Relaxed point defects in Bi2MgS4 (C2/m)

Each is one defect in a periodic cell, named by the atoms that it adds and removes. Nearby atoms may have rearranged, and its site needn't be the most stable one. Unless it was free, the lattice is the bulk crystal's, which may come from another functional.

Sn in place of one Bi atom (Bi19Mg10S40Sn, charge +1), loosely relaxed in r2SCAN+rVV10:
70
Lattice="-6.3487 9.7582 0.0135 -6.3487 -9.7582 0.0135 -6.2552 0 13.39" pbc="T T T"
Mg -6.451 -5.761 0.021
Mg -6.301 -1.99 0.021
Mg -6.303 1.942 0.02
Mg -6.456 5.709 0.017
Mg -6.362 9.737 0.026
S -4.611 -3.936 0.585
S -10.771 -1.772 0.633
S -4.58 -0.021 0.581
S -10.774 1.73 0.631
S -4.615 3.894 0.585
Sn -8.996 -0.028 1.32
Bi -9.166 -3.894 1.92
Bi -2.745 -1.993 1.922
Bi -2.745 1.942 1.924
Bi -9.169 3.841 1.922
S -7.477 -1.79 2.285
S -7.485 1.738 2.288
S -7.297 -5.819 2.364
S -13.645 -0.022 2.375
S -7.298 5.774 2.361
S -10.503 -5.831 4.334
S -10.49 -1.935 4.343
S -4.173 0.023 4.317
S -10.504 5.877 4.335
S -10.494 1.988 4.354
Bi -12.233 -3.865 4.99
Bi -5.922 -1.926 4.961
Bi -12.221 0.022 4.964
Bi -5.921 1.971 4.96
Bi -12.236 3.915 4.995
S -14.208 -1.933 6.04
S -7.86 0.023 6.04
S -14.208 1.974 6.039
S -7.865 -3.879 6.079
S -7.866 3.922 6.081
Mg -9.502 -5.835 6.719
Mg -9.5 -1.935 6.739
Mg -3.147 0.022 6.678
Mg -9.5 1.984 6.748
Mg -9.503 5.88 6.724
S -11.154 -3.875 7.449
S -4.82 -1.936 7.372
S -11.141 0.026 7.431
S -4.82 1.988 7.369
S -11.155 3.929 7.457
Bi -6.757 -3.885 8.493
Bi -13.088 -1.927 8.466
Bi -6.764 0.013 8.475
Bi -13.088 1.959 8.465
Bi -6.752 3.917 8.492
S -8.514 -5.853 9.127
S -8.503 -1.925 9.141
S -14.889 0.021 9.09
S -8.498 1.969 9.145
S -8.51 5.892 9.133
S -11.611 -1.991 11.086
S -5.295 -0.023 11.074
S -11.609 1.945 11.085
S -11.647 -5.912 11.162
S -11.646 5.868 11.163
Bi -16.154 -1.98 11.439
Bi -16.157 1.918 11.44
Bi -9.827 -3.946 11.546
Bi -9.824 -0.03 11.541
Bi -9.825 3.887 11.545
S -14.164 -0.02 12.553
S -14.365 -3.871 12.885
S -7.945 -1.999 12.903
S -7.947 1.96 12.903
S -14.369 3.825 12.885
